Relaxed structures from a DFT study of an adlayer of atomic H on Al-terminated RuAl(100)

They can include metastable forms and reference structures, such as a clean host or a free molecule. Learned potentials proposed many of the starting structures, and made any amorphous part.

A slab (Al48H22Ru36), relaxed in rev-vdW-DF2 with the first 48 atoms held:
106
Lattice="10.7907 0 0 -4.1503 9.9606 0 0 0 25" pbc="T T F"
Al 0 0 6
Al 4.15 0.83 6
Al 8.3 1.66 6
Al 1.66 2.49 6
Al 5.81 3.32 6
Al -0.83 4.15 6
Al 3.32 4.98 6
Al 7.471 5.81 6
Al 0.83 6.64 6
Al 4.98 7.471 6
Al -1.66 8.3 6
Al 2.49 9.131 6
Ru 2.075 0.415 7.496
Ru 6.225 1.245 7.496
Ru -0.415 2.075 7.496
Ru 3.735 2.905 7.496
Ru 7.886 3.735 7.496
Ru 1.245 4.565 7.496
Ru 5.395 5.395 7.496
Ru -1.245 6.225 7.496
Ru 2.905 7.056 7.496
Ru 7.055 7.886 7.496
Ru 0.415 8.716 7.496
Ru 4.565 9.546 7.496
Al 0 0 8.993
Al 4.15 0.83 8.993
Al 8.3 1.66 8.993
Al 1.66 2.49 8.993
Al 5.81 3.32 8.993
Al -0.83 4.15 8.993
Al 3.32 4.98 8.993
Al 7.471 5.81 8.993
Al 0.83 6.64 8.993
Al 4.98 7.471 8.993
Al -1.66 8.3 8.993
Al 2.49 9.131 8.993
Ru 2.075 0.415 10.489
Ru 6.225 1.245 10.489
Ru -0.415 2.075 10.489
Ru 3.735 2.905 10.489
Ru 7.886 3.735 10.489
Ru 1.245 4.565 10.489
Ru 5.395 5.395 10.489
Ru -1.245 6.225 10.489
Ru 2.905 7.056 10.489
Ru 7.055 7.886 10.489
Ru 0.415 8.716 10.489
Ru 4.565 9.546 10.489
Al 1.663 2.494 11.92
Al 6.638 9.957 11.92
Al 4.162 0.828 11.973
Al 8.289 1.663 11.973
Al 5.827 3.323 11.979
Al -0.837 4.16 11.973
Al 3.325 4.988 11.975
Al 7.475 5.794 11.979
Al 0.826 6.657 11.979
Al 4.976 7.463 11.975
Al -1.653 8.291 11.973
Al 2.474 9.128 11.979
Ru 2.084 0.409 13.515
Ru 6.226 1.245 13.521
Ru -0.423 2.081 13.515
Ru 3.757 2.909 13.497
Ru 7.898 3.727 13.528
Ru 1.241 4.586 13.497
Ru 5.398 5.394 13.516
Ru -1.245 6.226 13.521
Ru 2.903 7.057 13.516
Ru 7.06 7.865 13.497
Ru 0.403 8.724 13.528
Ru 4.544 9.542 13.497
Al 1.68 2.519 14.64
Al 6.621 9.932 14.64
Al 3.329 4.993 14.95
Al 4.972 7.458 14.95
Al 4.17 0.831 14.969
Al 8.281 1.66 14.968
Al 5.82 3.326 14.964
Al -0.836 4.169 14.968
Al 7.469 5.801 14.964
Al 0.832 6.651 14.964
Al -1.653 8.282 14.968
Al 2.482 9.125 14.963
H 2.028 0.447 15.201
H 6.226 1.246 15.19
H -0.368 2.043 15.201
H 3.741 2.91 15.171
H 7.895 3.73 15.196
H 1.248 4.572 15.171
H 5.398 5.394 15.185
H -1.244 6.226 15.19
H 2.903 7.057 15.185
H 7.053 7.88 15.171
H 0.407 8.722 15.196
H 4.562 9.541 15.171
H 5.808 3.313 16.549
H 3.275 4.912 16.537
H 7.476 5.815 16.549
H 0.825 6.636 16.549
H 5.026 7.538 16.537
H 2.493 9.137 16.549
H 4.073 0.887 16.554
H 8.379 1.603 16.554
H -0.747 4.1 16.554
H -1.742 8.35 16.554

A slab (Al48H22Ru36), relaxed in rev-vdW-DF2 with the first 48 atoms held:
106
Lattice="10.7907 0 0 -4.1503 9.9606 0 0 0 25" pbc="T T F"
Al 0 0 6
Al 4.15 0.83 6
Al 8.3 1.66 6
Al 1.66 2.49 6
Al 5.81 3.32 6
Al -0.83 4.15 6
Al 3.32 4.98 6
Al 7.471 5.81 6
Al 0.83 6.64 6
Al 4.98 7.471 6
Al -1.66 8.3 6
Al 2.49 9.131 6
Ru 2.075 0.415 7.496
Ru 6.225 1.245 7.496
Ru -0.415 2.075 7.496
Ru 3.735 2.905 7.496
Ru 7.886 3.735 7.496
Ru 1.245 4.565 7.496
Ru 5.395 5.395 7.496
Ru -1.245 6.225 7.496
Ru 2.905 7.056 7.496
Ru 7.055 7.886 7.496
Ru 0.415 8.716 7.496
Ru 4.565 9.546 7.496
Al 0 0 8.993
Al 4.15 0.83 8.993
Al 8.3 1.66 8.993
Al 1.66 2.49 8.993
Al 5.81 3.32 8.993
Al -0.83 4.15 8.993
Al 3.32 4.98 8.993
Al 7.471 5.81 8.993
Al 0.83 6.64 8.993
Al 4.98 7.471 8.993
Al -1.66 8.3 8.993
Al 2.49 9.131 8.993
Ru 2.075 0.415 10.489
Ru 6.225 1.245 10.489
Ru -0.415 2.075 10.489
Ru 3.735 2.905 10.489
Ru 7.886 3.735 10.489
Ru 1.245 4.565 10.489
Ru 5.395 5.395 10.489
Ru -1.245 6.225 10.489
Ru 2.905 7.056 10.489
Ru 7.055 7.886 10.489
Ru 0.415 8.716 10.489
Ru 4.565 9.546 10.489
Al -0.846 4.149 11.936
Al 4.15 0.827 11.993
Al 8.294 1.659 11.981
Al 1.668 2.468 11.975
Al 5.806 3.319 11.987
Al 3.353 4.985 11.974
Al 7.464 5.81 11.983
Al 0.826 6.664 11.973
Al 4.98 7.469 11.99
Al -1.663 8.317 11.983
Al 2.487 9.13 11.99
Al 6.643 9.948 11.98
Ru 1.266 4.57 13.417
Ru 2.069 0.428 13.526
Ru 6.225 1.249 13.518
Ru -0.415 2.052 13.496
Ru 3.728 2.908 13.52
Ru 7.89 3.736 13.522
Ru 5.395 5.392 13.524
Ru -1.253 6.248 13.499
Ru 2.898 7.047 13.516
Ru 7.057 7.883 13.517
Ru 0.413 8.705 13.524
Ru 4.564 9.545 13.514
Al -0.746 4.167 14.673
Al 4.142 0.826 14.976
Al 8.293 1.653 14.974
Al 1.643 2.57 14.974
Al 5.803 3.325 14.98
Al 3.267 4.969 14.979
Al 7.461 5.812 14.976
Al 0.844 6.562 14.974
Al 4.975 7.466 14.972
Al -1.654 8.317 14.984
Al 2.479 9.124 14.973
Al -4.143 9.952 14.983
H 2.06 0.458 15.189
H 6.223 1.245 15.182
H -0.434 2.03 15.165
H 3.759 2.882 15.183
H 7.935 3.742 15.191
H 5.369 5.391 15.188
H -1.28 6.264 15.168
H 2.916 7.082 15.179
H 7.058 7.879 15.182
H 0.422 8.678 15.187
H 4.564 9.548 15.178
H 10.776 0 16.567
H 4.15 0.832 16.561
H 8.348 1.71 16.559
H 1.58 2.543 16.563
H 5.822 3.317 16.565
H 3.298 4.977 16.565
H 7.533 5.778 16.561
H 0.783 6.567 16.563
H 4.982 7.471 16.557
H -1.671 8.301 16.568
H 2.499 9.132 16.558

A slab (Al48H24Ru36), relaxed in rev-vdW-DF2 with the first 48 atoms held:
108
Lattice="10.7907 0 0 -4.1503 9.9606 0 0 0 25" pbc="T T F"
Al 0 0 6
Al 4.15 0.83 6
Al 8.3 1.66 6
Al 1.66 2.49 6
Al 5.81 3.32 6
Al -0.83 4.15 6
Al 3.32 4.98 6
Al 7.471 5.81 6
Al 0.83 6.64 6
Al 4.98 7.471 6
Al -1.66 8.3 6
Al 2.49 9.131 6
Ru 2.075 0.415 7.496
Ru 6.225 1.245 7.496
Ru -0.415 2.075 7.496
Ru 3.735 2.905 7.496
Ru 7.886 3.735 7.496
Ru 1.245 4.565 7.496
Ru 5.395 5.395 7.496
Ru -1.245 6.225 7.496
Ru 2.905 7.056 7.496
Ru 7.055 7.886 7.496
Ru 0.415 8.716 7.496
Ru 4.565 9.546 7.496
Al 0 0 8.993
Al 4.15 0.83 8.993
Al 8.3 1.66 8.993
Al 1.66 2.49 8.993
Al 5.81 3.32 8.993
Al -0.83 4.15 8.993
Al 3.32 4.98 8.993
Al 7.471 5.81 8.993
Al 0.83 6.64 8.993
Al 4.98 7.471 8.993
Al -1.66 8.3 8.993
Al 2.49 9.131 8.993
Ru 2.075 0.415 10.489
Ru 6.225 1.245 10.489
Ru -0.415 2.075 10.489
Ru 3.735 2.905 10.489
Ru 7.886 3.735 10.489
Ru 1.245 4.565 10.489
Ru 5.395 5.395 10.489
Ru -1.245 6.225 10.489
Ru 2.905 7.056 10.489
Ru 7.055 7.886 10.489
Ru 0.415 8.716 10.489
Ru 4.565 9.546 10.489
Al 0 0 11.979
Al 4.15 0.83 11.979
Al 8.3 1.66 11.979
Al 1.66 2.49 11.979
Al 5.81 3.32 11.979
Al -0.83 4.15 11.979
Al 3.32 4.98 11.979
Al 7.47 5.81 11.979
Al 0.83 6.64 11.979
Al 4.98 7.471 11.979
Al -1.66 8.3 11.979
Al 2.49 9.131 11.979
Ru 2.075 0.415 13.501
Ru 6.225 1.245 13.501
Ru -0.415 2.075 13.501
Ru 3.735 2.905 13.501
Ru 7.886 3.735 13.501
Ru 1.245 4.565 13.501
Ru 5.395 5.395 13.501
Ru -1.245 6.225 13.501
Ru 2.905 7.056 13.501
Ru 7.055 7.886 13.501
Ru 0.415 8.716 13.501
Ru 4.565 9.546 13.501
Al 0 0 14.965
Al 4.15 0.83 14.965
Al 8.3 1.66 14.965
Al 1.66 2.49 14.965
Al 5.81 3.32 14.965
Al -0.83 4.15 14.965
Al 3.32 4.98 14.965
Al 7.471 5.81 14.965
Al 0.83 6.64 14.965
Al 4.98 7.471 14.965
Al -1.66 8.3 14.965
Al 2.49 9.131 14.965
H 2.075 0.415 15.166
H 6.225 1.245 15.166
H -0.415 2.075 15.166
H 3.735 2.905 15.166
H 7.885 3.735 15.166
H 1.245 4.565 15.166
H 5.395 5.395 15.166
H -1.245 6.225 15.166
H 2.905 7.056 15.166
H 7.055 7.886 15.166
H 0.415 8.716 15.166
H 4.565 9.546 15.166
H 0 0 16.548
H 4.15 0.83 16.548
H 8.3 1.66 16.548
H 1.66 2.49 16.548
H 5.81 3.32 16.548
H -0.83 4.15 16.548
H 3.32 4.98 16.548
H 7.47 5.81 16.548
H 0.83 6.64 16.548
H 4.98 7.471 16.548
H -1.661 8.301 16.548
H 2.49 9.13 16.548

A slab (Al48H24Ru36), relaxed in rev-vdW-DF2 with the first 48 atoms held:
108
Lattice="10.7907 0 0 -4.1503 9.9606 0 0 0 25" pbc="T T F"
Al 0 0 6
Al 4.15 0.83 6
Al 8.3 1.66 6
Al 1.66 2.49 6
Al 5.81 3.32 6
Al -0.83 4.15 6
Al 3.32 4.98 6
Al 7.471 5.81 6
Al 0.83 6.64 6
Al 4.98 7.471 6
Al -1.66 8.3 6
Al 2.49 9.131 6
Ru 2.075 0.415 7.496
Ru 6.225 1.245 7.496
Ru -0.415 2.075 7.496
Ru 3.735 2.905 7.496
Ru 7.886 3.735 7.496
Ru 1.245 4.565 7.496
Ru 5.395 5.395 7.496
Ru -1.245 6.225 7.496
Ru 2.905 7.056 7.496
Ru 7.055 7.886 7.496
Ru 0.415 8.716 7.496
Ru 4.565 9.546 7.496
Al 0 0 8.993
Al 4.15 0.83 8.993
Al 8.3 1.66 8.993
Al 1.66 2.49 8.993
Al 5.81 3.32 8.993
Al -0.83 4.15 8.993
Al 3.32 4.98 8.993
Al 7.471 5.81 8.993
Al 0.83 6.64 8.993
Al 4.98 7.471 8.993
Al -1.66 8.3 8.993
Al 2.49 9.131 8.993
Ru 2.075 0.415 10.489
Ru 6.225 1.245 10.489
Ru -0.415 2.075 10.489
Ru 3.735 2.905 10.489
Ru 7.886 3.735 10.489
Ru 1.245 4.565 10.489
Ru 5.395 5.395 10.489
Ru -1.245 6.225 10.489
Ru 2.905 7.056 10.489
Ru 7.055 7.886 10.489
Ru 0.415 8.716 10.489
Ru 4.565 9.546 10.489
Al -0.832 4.152 11.92
Al 4.145 0.833 11.973
Al 8.3 1.653 11.966
Al 1.666 2.486 11.972
Al 5.796 3.32 11.967
Al 3.331 4.983 11.97
Al 7.468 5.812 11.973
Al 0.836 6.643 11.966
Al 4.979 7.471 11.982
Al -1.665 8.314 11.967
Al 2.495 9.127 11.973
Al 6.643 9.949 11.97
Ru 2.072 0.416 13.518
Ru 6.245 1.274 13.539
Ru -0.413 2.059 13.492
Ru 3.733 2.908 13.518
Ru 7.866 3.726 13.495
Ru 1.261 4.57 13.492
Ru 5.398 5.392 13.505
Ru -1.244 6.247 13.494
Ru 2.901 7.051 13.516
Ru 7.06 7.885 13.505
Ru 0.395 8.686 13.539
Ru 4.568 9.552 13.516
H 1.252 9.956 14.272
Al -0.836 4.154 14.627
Al 1.635 2.507 14.938
Al 7.468 5.812 14.943
Al 5.014 7.448 14.935
Al 4.013 0.922 15.028
Al 8.321 1.661 14.971
Al 5.801 3.346 14.98
Al 3.331 4.983 14.96
Al 0.837 6.621 14.971
Al -1.688 8.3 14.98
Al 2.639 9.031 15.031
Al 6.642 9.95 14.96
H 2.034 0.4 15.187
H 6.334 1.408 15.197
H -0.411 2.076 15.167
H 3.733 2.949 15.187
H 7.885 3.728 15.17
H 1.245 4.561 15.167
H 5.396 5.399 15.173
H -1.239 6.229 15.17
H 2.899 7.007 15.185
H 7.053 7.884 15.173
H 0.306 8.552 15.196
H 4.608 9.57 15.185
H -0.003 0.009 16.545
H 1.619 2.518 16.527
H 3.31 4.979 16.545
H 7.533 5.769 16.53
H 4.949 7.491 16.521
H 4.207 0.793 16.586
H 8.386 1.739 16.557
H 5.806 3.36 16.565
H 0.789 6.531 16.557
H -1.698 8.289 16.565
H 2.425 9.174 16.587

A slab (Al48H24Ru36), relaxed in rev-vdW-DF2 with the first 48 atoms held:
108
Lattice="10.7907 0 0 -4.1503 9.9606 0 0 0 25" pbc="T T F"
Al 0 0 6
Al 4.15 0.83 6
Al 8.3 1.66 6
Al 1.66 2.49 6
Al 5.81 3.32 6
Al -0.83 4.15 6
Al 3.32 4.98 6
Al 7.471 5.81 6
Al 0.83 6.64 6
Al 4.98 7.471 6
Al -1.66 8.3 6
Al 2.49 9.131 6
Ru 2.075 0.415 7.496
Ru 6.225 1.245 7.496
Ru -0.415 2.075 7.496
Ru 3.735 2.905 7.496
Ru 7.886 3.735 7.496
Ru 1.245 4.565 7.496
Ru 5.395 5.395 7.496
Ru -1.245 6.225 7.496
Ru 2.905 7.056 7.496
Ru 7.055 7.886 7.496
Ru 0.415 8.716 7.496
Ru 4.565 9.546 7.496
Al 0 0 8.993
Al 4.15 0.83 8.993
Al 8.3 1.66 8.993
Al 1.66 2.49 8.993
Al 5.81 3.32 8.993
Al -0.83 4.15 8.993
Al 3.32 4.98 8.993
Al 7.471 5.81 8.993
Al 0.83 6.64 8.993
Al 4.98 7.471 8.993
Al -1.66 8.3 8.993
Al 2.49 9.131 8.993
Ru 2.075 0.415 10.489
Ru 6.225 1.245 10.489
Ru -0.415 2.075 10.489
Ru 3.735 2.905 10.489
Ru 7.886 3.735 10.489
Ru 1.245 4.565 10.489
Ru 5.395 5.395 10.489
Ru -1.245 6.225 10.489
Ru 2.905 7.056 10.489
Ru 7.055 7.886 10.489
Ru 0.415 8.716 10.489
Ru 4.565 9.546 10.489
Al 4.123 0.824 11.973
Al 8.32 1.655 11.971
Al 1.656 2.487 11.983
Al 5.798 3.337 11.971
Al -0.831 4.15 11.981
Al 3.318 4.981 11.979
Al 7.471 5.81 11.981
Al 0.831 6.649 11.985
Al 4.979 7.465 11.983
Al -1.653 8.304 11.985
Al 2.495 9.104 11.973
Al -4.149 9.959 11.979
Ru 6.227 1.247 13.431
Ru 2.073 0.412 13.521
Ru -0.428 2.068 13.505
Ru 3.731 2.902 13.51
Ru 7.877 3.723 13.493
Ru 1.244 4.566 13.501
Ru 5.394 5.38 13.505
Ru -1.242 6.23 13.505
Ru 2.903 7.052 13.521
Ru 7.057 7.885 13.501
Ru 4.563 9.541 13.51
Ru 0.413 8.713 13.558
H 5.46 0.097 14.393
Al 10.783 0.006 14.969
Al 8.236 1.652 14.962
Al 1.611 2.51 14.951
Al 5.827 3.257 14.962
Al -0.843 4.143 14.954
Al 3.328 4.975 14.969
Al 7.469 5.796 14.954
Al 0.831 6.617 14.986
Al 5.018 7.433 14.951
Al -1.683 8.292 14.986
Al 4.025 0.942 15.06
Al 2.641 9.058 15.06
H 2.04 0.394 15.187
H -0.462 2.061 15.171
H 3.701 2.964 15.174
H 7.899 3.756 15.158
H 1.247 4.564 15.167
H 5.401 5.346 15.171
H -1.241 6.231 15.171
H 2.899 7.015 15.187
H 7.053 7.887 15.167
H 0.313 8.562 15.21
H 4.633 9.536 15.174
H 8.268 1.643 16.548
H 1.682 2.47 16.535
H 5.806 3.284 16.548
H -0.837 4.145 16.539
H 7.468 5.802 16.539
H 4.953 7.483 16.535
H 4.18 0.809 16.623
H 3.318 4.967 16.553
H 0.838 6.595 16.57
H -1.705 8.29 16.57
H 2.46 9.15 16.623
H 6.629 9.953 16.553

A slab (Al48H24Ru36), relaxed in rev-vdW-DF2 with the first 48 atoms held:
108
Lattice="10.7907 0 0 -4.1503 9.9606 0 0 0 25" pbc="T T F"
Al 0 0 6
Al 4.15 0.83 6
Al 8.3 1.66 6
Al 1.66 2.49 6
Al 5.81 3.32 6
Al -0.83 4.15 6
Al 3.32 4.98 6
Al 7.471 5.81 6
Al 0.83 6.64 6
Al 4.98 7.471 6
Al -1.66 8.3 6
Al 2.49 9.131 6
Ru 2.075 0.415 7.496
Ru 6.225 1.245 7.496
Ru -0.415 2.075 7.496
Ru 3.735 2.905 7.496
Ru 7.886 3.735 7.496
Ru 1.245 4.565 7.496
Ru 5.395 5.395 7.496
Ru -1.245 6.225 7.496
Ru 2.905 7.056 7.496
Ru 7.055 7.886 7.496
Ru 0.415 8.716 7.496
Ru 4.565 9.546 7.496
Al 0 0 8.993
Al 4.15 0.83 8.993
Al 8.3 1.66 8.993
Al 1.66 2.49 8.993
Al 5.81 3.32 8.993
Al -0.83 4.15 8.993
Al 3.32 4.98 8.993
Al 7.471 5.81 8.993
Al 0.83 6.64 8.993
Al 4.98 7.471 8.993
Al -1.66 8.3 8.993
Al 2.49 9.131 8.993
Ru 2.075 0.415 10.489
Ru 6.225 1.245 10.489
Ru -0.415 2.075 10.489
Ru 3.735 2.905 10.489
Ru 7.886 3.735 10.489
Ru 1.245 4.565 10.489
Ru 5.395 5.395 10.489
Ru -1.245 6.225 10.489
Ru 2.905 7.056 10.489
Ru 7.055 7.886 10.489
Ru 0.415 8.716 10.489
Ru 4.565 9.546 10.489
Al 7.469 5.812 11.916
Al 0 0.005 11.977
Al 4.147 0.837 11.986
Al 8.313 1.651 11.966
Al 1.667 2.49 11.987
Al 5.805 3.316 11.967
Al -0.823 4.137 11.965
Al 3.311 4.976 11.968
Al 0.839 6.653 11.965
Al 4.978 7.473 11.968
Al -1.664 8.306 11.975
Al 2.48 9.13 11.974
Ru 6.242 1.253 13.495
Ru -0.407 2.071 13.502
Ru 3.738 2.909 13.518
Ru 7.894 3.717 13.485
Ru 1.239 4.582 13.496
Ru 5.381 5.393 13.487
Ru -1.228 6.215 13.482
Ru 2.903 7.058 13.497
Ru 7.053 7.899 13.508
Ru 0.402 8.72 13.498
Ru 4.553 9.539 13.496
Ru 2.073 0.412 13.654
Al 7.465 5.797 14.626
Al 8.307 1.661 14.95
Al 5.818 3.33 14.94
Al -0.826 4.133 14.943
Al 3.324 4.999 14.946
Al 0.848 6.654 14.949
Al 4.954 7.458 14.94
Al 2.48 9.124 14.94
Al 4.276 0.884 14.974
Al 1.671 2.632 14.977
Al -1.652 8.173 14.972
Al 6.508 9.911 14.987
H 1.51 0.794 15.139
H 2.616 0.061 15.158
H 6.289 1.256 15.163
H -0.415 2.079 15.169
H 3.746 2.916 15.184
H 7.891 3.741 15.16
H 1.222 4.631 15.165
H 5.409 5.398 15.162
H -1.221 6.165 15.156
H 2.898 7.063 15.165
H 7.049 7.868 15.181
H 0.411 8.717 15.165
H 4.499 9.535 15.165
H 8.304 1.663 16.535
H 5.869 3.388 16.526
H -0.895 4.197 16.529
H 3.319 4.992 16.531
H 0.813 6.644 16.534
H 5.03 7.433 16.526
H 2.49 9.131 16.526
H 4.195 0.845 16.559
H 1.645 2.541 16.561
H -1.709 8.168 16.561
H 6.6 9.939 16.57

A slab (Al48H25Ru36), relaxed in rev-vdW-DF2 with the first 48 atoms held:
109
Lattice="10.7907 0 0 -4.1503 9.9606 0 0 0 25" pbc="T T F"
Al 0 0 6
Al 4.15 0.83 6
Al 8.3 1.66 6
Al 1.66 2.49 6
Al 5.81 3.32 6
Al -0.83 4.15 6
Al 3.32 4.98 6
Al 7.471 5.81 6
Al 0.83 6.64 6
Al 4.98 7.471 6
Al -1.66 8.3 6
Al 2.49 9.131 6
Ru 2.075 0.415 7.496
Ru 6.225 1.245 7.496
Ru -0.415 2.075 7.496
Ru 3.735 2.905 7.496
Ru 7.886 3.735 7.496
Ru 1.245 4.565 7.496
Ru 5.395 5.395 7.496
Ru -1.245 6.225 7.496
Ru 2.905 7.056 7.496
Ru 7.055 7.886 7.496
Ru 0.415 8.716 7.496
Ru 4.565 9.546 7.496
Al 0 0 8.993
Al 4.15 0.83 8.993
Al 8.3 1.66 8.993
Al 1.66 2.49 8.993
Al 5.81 3.32 8.993
Al -0.83 4.15 8.993
Al 3.32 4.98 8.993
Al 7.471 5.81 8.993
Al 0.83 6.64 8.993
Al 4.98 7.471 8.993
Al -1.66 8.3 8.993
Al 2.49 9.131 8.993
Ru 2.075 0.415 10.489
Ru 6.225 1.245 10.489
Ru -0.415 2.075 10.489
Ru 3.735 2.905 10.489
Ru 7.886 3.735 10.489
Ru 1.245 4.565 10.489
Ru 5.395 5.395 10.489
Ru -1.245 6.225 10.489
Ru 2.905 7.056 10.489
Ru 7.055 7.886 10.489
Ru 0.415 8.716 10.489
Ru 4.565 9.546 10.489
Al 0 0 11.974
Al 4.146 0.833 11.971
Al 8.303 1.658 11.972
Al 1.662 2.489 11.977
Al 5.807 3.322 11.972
Al -0.833 4.152 11.978
Al 3.32 4.98 11.974
Al 7.473 5.809 11.978
Al 0.833 6.639 11.972
Al 4.979 7.472 11.977
Al -1.663 8.303 11.972
Al 2.494 9.128 11.971
Ru 2.075 0.412 13.508
Ru 6.243 1.272 13.53
Ru -0.417 2.073 13.495
Ru 3.737 2.907 13.508
Ru 7.881 3.729 13.498
Ru 1.247 4.568 13.495
Ru 5.394 5.393 13.495
Ru -1.241 6.232 13.498
Ru 2.903 7.054 13.507
Ru 7.057 7.888 13.495
Ru 0.397 8.689 13.53
Ru 4.566 9.548 13.508
H 5.395 0 14.276
Al 1.621 2.516 14.941
Al -0.838 4.156 14.946
Al 7.478 5.805 14.946
Al 5.019 7.445 14.941
Al 0 0 14.957
Al 4.001 0.93 15.039
Al 8.327 1.671 14.977
Al 5.811 3.349 14.977
Al 3.32 4.98 14.957
Al 0.83 6.612 14.976
Al -1.686 8.29 14.976
Al 2.639 9.032 15.039
H 2.034 0.392 15.175
H 6.334 1.408 15.186
H -0.411 2.072 15.162
H 3.74 2.952 15.175
H 7.879 3.725 15.166
H 1.249 4.563 15.162
H 5.391 5.398 15.162
H -1.239 6.235 15.166
H 2.9 7.009 15.175
H 7.052 7.888 15.162
H 0.307 8.553 15.185
H 4.607 9.568 15.175
H 0 0 16.541
H 1.701 2.463 16.524
H -0.823 4.146 16.529
H 3.32 4.981 16.541
H 7.463 5.816 16.529
H 4.939 7.498 16.524
H 4.219 0.784 16.591
H 8.34 1.661 16.56
H 5.796 3.357 16.56
H 0.844 6.604 16.56
H -1.699 8.3 16.56
H 2.421 9.177 16.591

A slab (Al48H25Ru36), relaxed in rev-vdW-DF2 with the first 48 atoms held:
109
Lattice="10.7907 0 0 -4.1503 9.9606 0 0 0 25" pbc="T T F"
Al 0 0 6
Al 4.15 0.83 6
Al 8.3 1.66 6
Al 1.66 2.49 6
Al 5.81 3.32 6
Al -0.83 4.15 6
Al 3.32 4.98 6
Al 7.471 5.81 6
Al 0.83 6.64 6
Al 4.98 7.471 6
Al -1.66 8.3 6
Al 2.49 9.131 6
Ru 2.075 0.415 7.496
Ru 6.225 1.245 7.496
Ru -0.415 2.075 7.496
Ru 3.735 2.905 7.496
Ru 7.886 3.735 7.496
Ru 1.245 4.565 7.496
Ru 5.395 5.395 7.496
Ru -1.245 6.225 7.496
Ru 2.905 7.056 7.496
Ru 7.055 7.886 7.496
Ru 0.415 8.716 7.496
Ru 4.565 9.546 7.496
Al 0 0 8.993
Al 4.15 0.83 8.993
Al 8.3 1.66 8.993
Al 1.66 2.49 8.993
Al 5.81 3.32 8.993
Al -0.83 4.15 8.993
Al 3.32 4.98 8.993
Al 7.471 5.81 8.993
Al 0.83 6.64 8.993
Al 4.98 7.471 8.993
Al -1.66 8.3 8.993
Al 2.49 9.131 8.993
Ru 2.075 0.415 10.489
Ru 6.225 1.245 10.489
Ru -0.415 2.075 10.489
Ru 3.735 2.905 10.489
Ru 7.886 3.735 10.489
Ru 1.245 4.565 10.489
Ru 5.395 5.395 10.489
Ru -1.245 6.225 10.489
Ru 2.905 7.056 10.489
Ru 7.055 7.886 10.489
Ru 0.415 8.716 10.489
Ru 4.565 9.546 10.489
Al 4.148 0.836 11.982
Al 8.311 1.662 11.97
Al 1.667 2.491 11.982
Al 5.809 3.321 11.973
Al -0.828 4.141 11.97
Al 3.322 4.979 11.973
Al 7.469 5.812 11.973
Al 0.828 6.651 11.97
Al 4.982 7.47 11.973
Al -1.667 8.301 11.982
Al 2.48 9.129 11.97
Al -4.148 9.954 11.982
Ru 6.24 1.249 13.487
Ru -0.404 2.069 13.491
Ru 3.737 2.907 13.509
Ru 7.891 3.732 13.489
Ru 1.244 4.581 13.487
Ru 5.396 5.396 13.493
Ru -1.243 6.211 13.487
Ru 2.9 7.059 13.489
Ru 7.055 7.884 13.509
Ru 0.405 8.723 13.492
Ru 4.551 9.542 13.487
Ru 2.075 0.416 13.638
Al 8.308 1.671 14.947
Al 5.826 3.34 14.944
Al -0.836 4.14 14.947
Al 3.333 5.002 14.944
Al 7.459 5.79 14.944
Al 0.838 6.652 14.947
Al 4.967 7.452 14.944
Al 2.484 9.121 14.947
Al 4.28 0.889 14.981
Al 1.665 2.632 14.981
Al -1.664 8.16 14.981
Al 6.513 9.903 14.98
H 2.624 0.05 15.134
H 1.528 0.781 15.135
H 6.291 1.252 15.155
H -0.412 2.073 15.158
H 3.743 2.915 15.174
H 7.895 3.729 15.157
H 1.227 4.628 15.155
H 5.396 5.395 15.161
H -1.226 6.163 15.155
H 2.896 7.061 15.157
H 7.049 7.875 15.174
H 0.413 8.717 15.158
H 4.501 9.538 15.155
H 8.308 1.654 16.531
H 5.821 3.312 16.528
H -0.821 4.147 16.531
H 3.309 4.987 16.528
H 7.483 5.805 16.528
H 0.822 6.644 16.531
H 4.971 7.479 16.528
H 2.485 9.137 16.531
H 4.183 0.84 16.562
H 1.656 2.525 16.562
H -1.657 8.266 16.562
H 6.607 9.951 16.562
